Relaxed structures: I-42d AgGaSe2(101) on F-43m TiNiSn(110)

2 cells of AgGaSe2(101) on 3 of TiNiSn(110), with [010] along [001]; the film is strained by +0.2% and −1.5% in the plane and +0.9% along its normal. The learned potential PET-MAD placed the film on the substrate, for up to three pairs of terminations. DFT then relaxed up to 6 Å on each side of the interface, with the rest of the substrate held and the rest of the film rigid, and the same atoms of each slab alone.

The interface (20 Ag, 20 Ga, 33 Ni, 40 Se, 33 Sn and 33 Ti atoms), relaxed in r2SCAN+rVV10:
179
Lattice="0 5.8931 0 -12.5012 0 0 0 0 61.44" pbc="T T F"
Sn -12.5 2.871 6.812
Sn -8.333 2.871 6.812
Sn -4.166 2.871 6.812
Ni -10.417 4.353 7.088
Ni -6.25 4.353 7.088
Ni -2.083 4.353 7.088
Ti -8.333 5.792 7.1
Ti -4.166 5.792 7.1
Ti 0.001 5.792 7.1
Ni -8.334 1.463 9.036
Ni -4.167 1.463 9.036
Ni 0 1.463 9.036
Ti -10.415 2.945 9.004
Ti -6.248 2.945 9.004
Ti -2.081 2.945 9.004
Sn -10.417 0.012 9.075
Sn -6.25 0.012 9.075
Sn -2.083 0.012 9.075
Ti -12.5 0.003 11.133
Ti -8.333 0.003 11.133
Ti -4.166 0.003 11.133
Sn -8.335 2.948 11.112
Sn -4.167 2.948 11.112
Sn 0 2.948 11.112
Ni -10.417 4.418 11.13
Ni -6.25 4.418 11.13
Ni -2.083 4.418 11.13
Sn -10.418 0 13.196
Sn -6.251 0 13.196
Sn -2.083 0 13.196
Ni -8.334 1.473 13.196
Ni -4.167 1.473 13.196
Ni 0 1.473 13.196
Ti -10.418 2.947 13.196
Ti -6.251 2.947 13.196
Ti -2.083 2.947 13.196
Ti -8.334 0 15.28
Ti -4.167 0 15.28
Ti 0 0 15.28
Sn -8.334 2.947 15.28
Sn -4.167 2.947 15.28
Sn 0 2.947 15.28
Ni -10.418 4.42 15.28
Ni -6.251 4.42 15.28
Ni -2.083 4.42 15.28
Sn -10.418 0 17.363
Sn -6.251 0 17.363
Sn -2.083 0 17.363
Ni -8.334 1.473 17.363
Ni -4.167 1.473 17.363
Ni 0 1.473 17.363
Ti -10.418 2.947 17.363
Ti -6.251 2.947 17.363
Ti -2.083 2.947 17.363
Ti -8.334 0 19.447
Ti -4.167 0 19.447
Ti 0 0 19.447
Sn -8.334 2.947 19.447
Sn -4.167 2.947 19.447
Sn 0 2.947 19.447
Ni -10.418 4.42 19.447
Ni -6.251 4.42 19.447
Ni -2.083 4.42 19.447
Sn -10.418 0 21.53
Sn -6.251 0 21.53
Sn -2.083 0 21.53
Ni -8.334 1.473 21.53
Ni -4.167 1.473 21.53
Ni 0 1.473 21.53
Ti -10.418 2.947 21.53
Ti -6.251 2.947 21.53
Ti -2.083 2.947 21.53
Ti -4.152 0.002 23.61
Sn -4.151 2.945 23.623
Sn -0.006 2.936 23.612
Sn -8.337 2.952 23.602
Ni -10.425 4.41 23.593
Ni -6.24 4.418 23.596
Ni -2.08 4.431 23.634
Ti -8.335 5.888 23.586
Ti -0.009 5.881 23.611
Sn -10.411 0.002 25.64
Sn -6.247 0.054 25.624
Sn -2.09 0.021 25.728
Ni -8.336 1.455 25.657
Ni -0.003 1.453 25.703
Ti -10.431 2.943 25.683
Ti -6.259 2.972 25.672
Ti -2.042 2.97 25.729
Ni -4.156 1.504 25.751
Ni -6.268 4.503 27.64
Sn -8.328 2.926 27.718
Sn -4.132 3.142 27.688
Ni -10.408 4.386 27.657
Ti -12.43 5.817 27.746
Ti -4.259 0.058 27.78
Sn -0.009 2.936 27.764
Ni -2.058 4.542 27.846
Ti -8.342 5.825 27.761
Se -4.802 1.616 29.697
Se -10.171 5.607 29.653
Ga -12.212 1.341 29.927
Ga -6.553 4.638 29.887
Se -1.59 5.345 30.094
Se -7.886 2.559 30.645
Ga -3.442 0.483 31.293
Ga -9.79 3.787 31.335
Se -5.208 4.867 31.919
Se -11.673 2.405 31.955
Ag -1.234 4.018 32.334
Ag -7.111 0.731 32.375
Se -2.784 1.919 33.118
Se -9.152 5.062 33.274
Ag -11.19 0.634 33.866
Ag -4.76 3.34 34.037
Se -6.958 2.143 34.688
Se -0.708 5.089 34.688
Ga -2.548 0.676 35.177
Ga -8.798 3.623 35.177
Se -10.715 2.318 35.842
Se -4.464 5.265 35.842
Ga -6.38 0.676 36.51
Ga -0.13 3.623 36.51
Se -1.968 2.143 37
Se -8.219 5.09 37
Ag -10.218 0.68 37.836
Ag -3.968 3.627 37.836
Se -5.895 1.967 38.49
Se -12.145 4.914 38.49
Ag -1.575 0.677 39.144
Ag -7.825 3.624 39.144
Se -9.829 2.143 39.984
Se -3.579 5.089 39.984
Ga -5.418 0.676 40.473
Ga -11.669 3.623 40.473
Se -1.085 2.318 41.138
Se -7.335 5.265 41.138
Ga -9.251 0.676 41.806
Ga -3.001 3.623 41.806
Se -4.839 2.143 42.296
Se -11.09 5.09 42.296
Ag -0.588 0.68 43.132
Ag -6.839 3.627 43.132
Se -8.766 1.967 43.786
Se -2.515 4.914 43.786
Ag -4.446 0.677 44.441
Ag -10.696 3.624 44.441
Se -0.199 2.143 45.28
Se -6.45 5.089 45.28
Ga -8.29 0.676 45.769
Ga -2.039 3.623 45.769
Se -3.955 2.318 46.434
Se -10.206 5.265 46.434
Ga -12.122 0.676 47.102
Ga -5.872 3.623 47.102
Se -7.71 2.143 47.592
Se -1.46 5.09 47.592
Ag -3.459 0.68 48.429
Ag -9.71 3.627 48.429
Se -11.637 1.967 49.082
Se -5.386 4.914 49.082
Ag -7.316 0.677 49.737
Ag -1.066 3.624 49.737
Se -3.06 2.14 50.58
Se -9.311 5.087 50.58
Ga -11.139 0.68 51.059
Ga -4.888 3.627 51.059
Se -6.838 2.34 51.711
Se -0.587 5.286 51.711
Ga -2.457 0.748 52.49
Ga -8.707 3.695 52.49
Se -10.694 2.286 52.821
Se -4.444 5.232 52.821
Ag -6.859 0.366 53.366
Ag -0.609 3.313 53.366
Ag -9.618 0.476 54.113
Ag -3.367 3.423 54.113
Se -1.919 1.514 54.672
Se -8.169 4.461 54.672

The strained slab of I-42d AgGaSe2(101) alone (20 Ag, 20 Ga and 40 Se atoms), relaxed in r2SCAN+rVV10:
80
Lattice="0 5.8931 0 -12.5012 0 0 0 0 38.4" pbc="T T F"
Se -4.034 2.193 6.598
Se -10.285 5.138 6.6
Se -7.901 2.212 7.417
Se -1.65 5.156 7.418
Ga -12.043 0.284 7.694
Ga -5.792 3.233 7.692
Ga -3.431 0.631 8.292
Ga -9.683 3.578 8.293
Se -11.649 2.238 8.947
Se -5.399 5.186 8.947
Ag -7.487 0.826 9.605
Ag -1.236 3.77 9.606
Se -2.963 1.903 10.316
Se -9.213 4.852 10.315
Ag -11.135 0.622 10.963
Ag -4.884 3.569 10.963
Se -6.91 2.111 11.818
Se -0.659 5.058 11.818
Ga -2.499 0.645 12.307
Ga -8.75 3.591 12.307
Se -10.666 2.286 12.972
Se -4.416 5.233 12.972
Ga -6.332 0.644 13.64
Ga -0.081 3.591 13.64
Se -1.92 2.111 14.131
Se -8.17 5.058 14.131
Ag -10.17 0.649 14.967
Ag -3.919 3.595 14.967
Se -5.846 1.936 15.621
Se -12.097 4.882 15.621
Ag -1.526 0.645 16.275
Ag -7.777 3.592 16.275
Se -9.781 2.111 17.114
Se -3.53 5.058 17.114
Ga -5.37 0.645 17.604
Ga -11.621 3.591 17.604
Se -1.036 2.286 18.268
Se -7.287 5.233 18.268
Ga -9.203 0.644 18.937
Ga -2.952 3.591 18.937
Se -4.791 2.111 19.427
Se -11.041 5.058 19.427
Ag -0.54 0.649 20.263
Ag -6.79 3.595 20.263
Se -8.717 1.936 20.917
Se -2.467 4.882 20.917
Ag -4.397 0.645 21.571
Ag -10.648 3.592 21.571
Se -0.151 2.111 22.41
Se -6.401 5.058 22.41
Ga -8.241 0.645 22.9
Ga -1.991 3.591 22.9
Se -3.907 2.286 23.564
Se -10.158 5.233 23.564
Ga -12.074 0.644 24.233
Ga -5.823 3.591 24.233
Se -7.662 2.111 24.723
Se -1.411 5.058 24.723
Ag -3.411 0.649 25.559
Ag -9.661 3.595 25.559
Se -11.588 1.936 26.213
Se -5.338 4.882 26.213
Ag -7.268 0.645 26.867
Ag -1.018 3.592 26.867
Se -3.012 2.109 27.711
Se -9.262 5.055 27.711
Ga -11.09 0.649 28.19
Ga -4.84 3.595 28.19
Se -6.79 2.308 28.841
Se -0.539 5.254 28.841
Ga -2.408 0.717 29.62
Ga -8.659 3.663 29.62
Se -10.646 2.254 29.952
Se -4.396 5.2 29.952
Ag -6.811 0.334 30.496
Ag -0.56 3.281 30.496
Ag -9.569 0.444 31.244
Ag -3.319 3.391 31.244
Se -1.871 1.482 31.802
Se -8.121 4.429 31.802

The interface (20 Ag, 20 Ga, 33 Ni, 40 Se, 33 Sn and 33 Ti atoms), relaxed in r2SCAN+rVV10:
179
Lattice="0 5.8931 0 -12.5012 0 0 0 0 61.44" pbc="T T F"
Sn -12.5 2.871 6.745
Sn -8.333 2.871 6.745
Sn -4.166 2.871 6.745
Ni -10.417 4.353 7.02
Ni -6.25 4.353 7.02
Ni -2.083 4.353 7.02
Ti -8.333 5.792 7.032
Ti -4.166 5.792 7.032
Ti 0.001 5.792 7.032
Ti -10.415 2.945 8.937
Ti -6.248 2.945 8.937
Ti -2.081 2.945 8.937
Sn -10.417 0.012 9.007
Sn -6.25 0.012 9.007
Sn -2.083 0.012 9.007
Ni -8.334 1.463 8.968
Ni -4.167 1.463 8.968
Ni 0 1.463 8.968
Sn -8.335 2.948 11.044
Sn -4.167 2.948 11.044
Sn 0 2.948 11.044
Ti -12.5 0.003 11.065
Ti -8.333 0.003 11.065
Ti -4.166 0.003 11.065
Ni -10.417 4.418 11.063
Ni -6.25 4.418 11.063
Ni -2.083 4.418 11.063
Sn -10.418 0 13.128
Sn -6.251 0 13.128
Sn -2.083 0 13.128
Ni -8.334 1.473 13.128
Ni -4.167 1.473 13.128
Ni 0 1.473 13.128
Ti -10.418 2.947 13.128
Ti -6.251 2.947 13.128
Ti -2.083 2.947 13.128
Ti -8.334 0 15.212
Ti -4.167 0 15.212
Ti 0 0 15.212
Sn -8.334 2.947 15.212
Sn -4.167 2.947 15.212
Sn 0 2.947 15.212
Ni -10.418 4.42 15.212
Ni -6.251 4.42 15.212
Ni -2.083 4.42 15.212
Sn -10.418 0 17.295
Sn -6.251 0 17.295
Sn -2.083 0 17.295
Ni -8.334 1.473 17.295
Ni -4.167 1.473 17.295
Ni 0 1.473 17.295
Ti -10.418 2.947 17.295
Ti -6.251 2.947 17.295
Ti -2.083 2.947 17.295
Ti -8.334 0 19.379
Ti -4.167 0 19.379
Ti 0 0 19.379
Sn -8.334 2.947 19.379
Sn -4.167 2.947 19.379
Sn 0 2.947 19.379
Ni -10.418 4.42 19.379
Ni -6.251 4.42 19.379
Ni -2.083 4.42 19.379
Sn -10.418 0 21.462
Sn -6.251 0 21.462
Sn -2.083 0 21.462
Ni -8.334 1.473 21.462
Ni -4.167 1.473 21.462
Ni 0 1.473 21.462
Ti -10.418 2.947 21.462
Ti -6.251 2.947 21.462
Ti -2.083 2.947 21.462
Ti -8.336 0.008 23.54
Sn -0.011 2.944 23.531
Ni -10.419 4.42 23.529
Ni -6.245 4.426 23.547
Ni -2.092 4.406 23.522
Ti -4.167 5.875 23.539
Ti -0.007 5.881 23.525
Sn -4.162 2.926 23.558
Sn -8.332 2.954 23.566
Sn -10.424 0.054 25.569
Sn -6.263 0.083 25.591
Ni -0.027 1.446 25.582
Ti -10.481 2.986 25.621
Sn -2.086 5.86 25.586
Ni -4.15 1.44 25.663
Ni -8.349 1.526 25.696
Ti -2.072 2.916 25.656
Ti -6.2 3.001 25.657
Ni -6.206 4.473 27.541
Sn -8.373 3.164 27.624
Ni -2.089 4.335 27.633
Ni -10.475 4.565 27.629
Ti -8.372 0.03 27.694
Ti -4.105 5.747 27.666
Ti -0.07 5.777 27.65
Sn -12.46 2.839 27.751
Sn -4.125 2.823 27.811
Ag -10.684 0.956 29.254
Se -1.782 5.475 29.684
Se -7.994 1.383 29.769
Ag -6.037 3.204 29.791
Ag -3.87 1.289 30.072
Ag -10.2 4.223 30.123
Se -11.86 2.359 31.304
Se -5.54 5.229 31.368
Ga -1.248 3.937 31.581
Ga -7.501 0.567 32.032
Se -3.085 2.457 32.327
Se -9.511 5.266 32.5
Ga -11.387 0.841 33.118
Ga -4.97 3.694 33.133
Se -6.891 2.268 33.607
Se -0.694 5.214 33.584
Ag -2.664 0.849 34.4
Ag -8.898 3.7 34.5
Se -10.841 2.084 35.104
Se -4.591 5.03 35.104
Ag -6.521 0.794 35.758
Ag -0.27 3.74 35.758
Se -2.274 2.259 36.597
Se -8.525 5.206 36.597
Ga -10.365 0.793 37.087
Ga -4.114 3.739 37.087
Se -6.031 2.435 37.752
Se -12.281 5.381 37.752
Ga -1.696 0.793 38.42
Ga -7.947 3.739 38.42
Se -9.786 2.26 38.91
Se -3.535 5.206 38.91
Ag -5.534 0.797 39.746
Ag -11.785 3.743 39.746
Se -1.211 2.084 40.4
Se -7.462 5.03 40.4
Ag -9.392 0.794 41.054
Ag -3.141 3.74 41.054
Se -5.145 2.259 41.894
Se -11.396 5.206 41.894
Ga -0.735 0.793 42.383
Ga -6.985 3.739 42.383
Se -8.902 2.435 43.048
Se -2.651 5.381 43.048
Ga -4.567 0.793 43.716
Ga -10.818 3.739 43.716
Se -0.155 2.26 44.206
Se -6.406 5.206 44.206
Ag -8.405 0.797 45.042
Ag -2.155 3.743 45.042
Se -4.082 2.084 45.696
Se -10.332 5.03 45.696
Ag -12.263 0.794 46.35
Ag -6.012 3.74 46.35
Se -8.016 2.259 47.19
Se -1.766 5.206 47.19
Ga -3.606 0.793 47.679
Ga -9.856 3.739 47.679
Se -11.773 2.435 48.344
Se -5.522 5.381 48.344
Ga -7.438 0.793 49.012
Ga -1.188 3.739 49.012
Se -3.026 2.26 49.502
Se -9.277 5.206 49.502
Ag -11.299 0.775 50.36
Ag -5.048 3.722 50.36
Se -6.975 2.056 51.001
Se -0.725 5.002 51.001
Ag -2.454 0.967 51.717
Ag -8.704 3.914 51.717
Se -10.799 2.396 52.376
Se -4.548 5.343 52.376
Ga -6.517 0.787 53.03
Ga -0.266 3.734 53.03
Ga -10.409 0.44 53.623
Ga -4.158 3.387 53.623
Se -2.049 2.365 53.899
Se -8.299 5.311 53.899
Se -5.918 2.353 54.722
Se -12.168 5.299 54.722

The strained slab of I-42d AgGaSe2(101) alone (20 Ag, 20 Ga and 40 Se atoms), relaxed in r2SCAN+rVV10:
80
Lattice="0 5.8931 0 -12.5012 0 0 0 0 38.4" pbc="T T F"
Se -8.098 1.651 6.597
Se -1.846 4.597 6.596
Ag -0.395 0.606 7.149
Ag -6.646 3.554 7.15
Ag -3.153 0.497 7.91
Ag -9.405 3.444 7.908
Se -11.816 2.411 8.447
Se -5.566 5.358 8.448
Ga -7.549 0.884 8.777
Ga -1.298 3.831 8.777
Se -3.167 2.475 9.561
Se -9.419 5.421 9.56
Ga -11.371 0.809 10.212
Ga -5.121 3.756 10.213
Se -6.949 2.273 10.687
Se -0.699 5.22 10.688
Ag -2.687 0.817 11.537
Ag -8.938 3.764 11.536
Se -10.868 2.101 12.186
Se -4.617 5.047 12.186
Ag -6.548 0.811 12.84
Ag -0.297 3.757 12.84
Se -2.301 2.276 13.679
Se -8.552 5.223 13.679
Ga -10.392 0.81 14.169
Ga -4.141 3.756 14.169
Se -6.058 2.452 14.833
Se -12.308 5.398 14.833
Ga -1.723 0.81 15.502
Ga -7.974 3.756 15.502
Se -9.812 2.277 15.992
Se -3.562 5.223 15.992
Ag -5.561 0.814 16.828
Ag -11.812 3.76 16.828
Se -1.238 2.101 17.482
Se -7.488 5.047 17.482
Ag -9.419 0.811 18.136
Ag -3.168 3.757 18.136
Se -5.172 2.276 18.975
Se -11.423 5.223 18.975
Ga -0.761 0.81 19.465
Ga -7.012 3.756 19.465
Se -8.929 2.452 20.13
Se -2.678 5.398 20.13
Ga -4.594 0.81 20.798
Ga -10.845 3.756 20.798
Se -0.182 2.277 21.288
Se -6.433 5.223 21.288
Ag -8.432 0.814 22.124
Ag -2.182 3.76 22.124
Se -4.109 2.101 22.778
Se -10.359 5.047 22.778
Ag -12.29 0.811 23.432
Ag -6.039 3.757 23.432
Se -8.043 2.276 24.271
Se -1.792 5.223 24.271
Ga -3.632 0.81 24.761
Ga -9.883 3.756 24.761
Se -11.8 2.452 25.426
Se -5.549 5.398 25.426
Ga -7.465 0.81 26.094
Ga -1.214 3.756 26.094
Se -3.053 2.277 26.584
Se -9.304 5.223 26.584
Ag -11.325 0.792 27.441
Ag -5.075 3.739 27.441
Se -7.002 2.073 28.082
Se -0.751 5.019 28.082
Ag -2.48 0.984 28.798
Ag -8.731 3.931 28.798
Se -10.825 2.413 29.457
Se -4.575 5.36 29.457
Ga -6.543 0.805 30.112
Ga -0.293 3.751 30.112
Ga -10.435 0.457 30.705
Ga -4.185 3.404 30.705
Se -2.075 2.382 30.98
Se -8.326 5.328 30.98
Se -5.945 2.37 31.804
Se -12.195 5.317 31.804
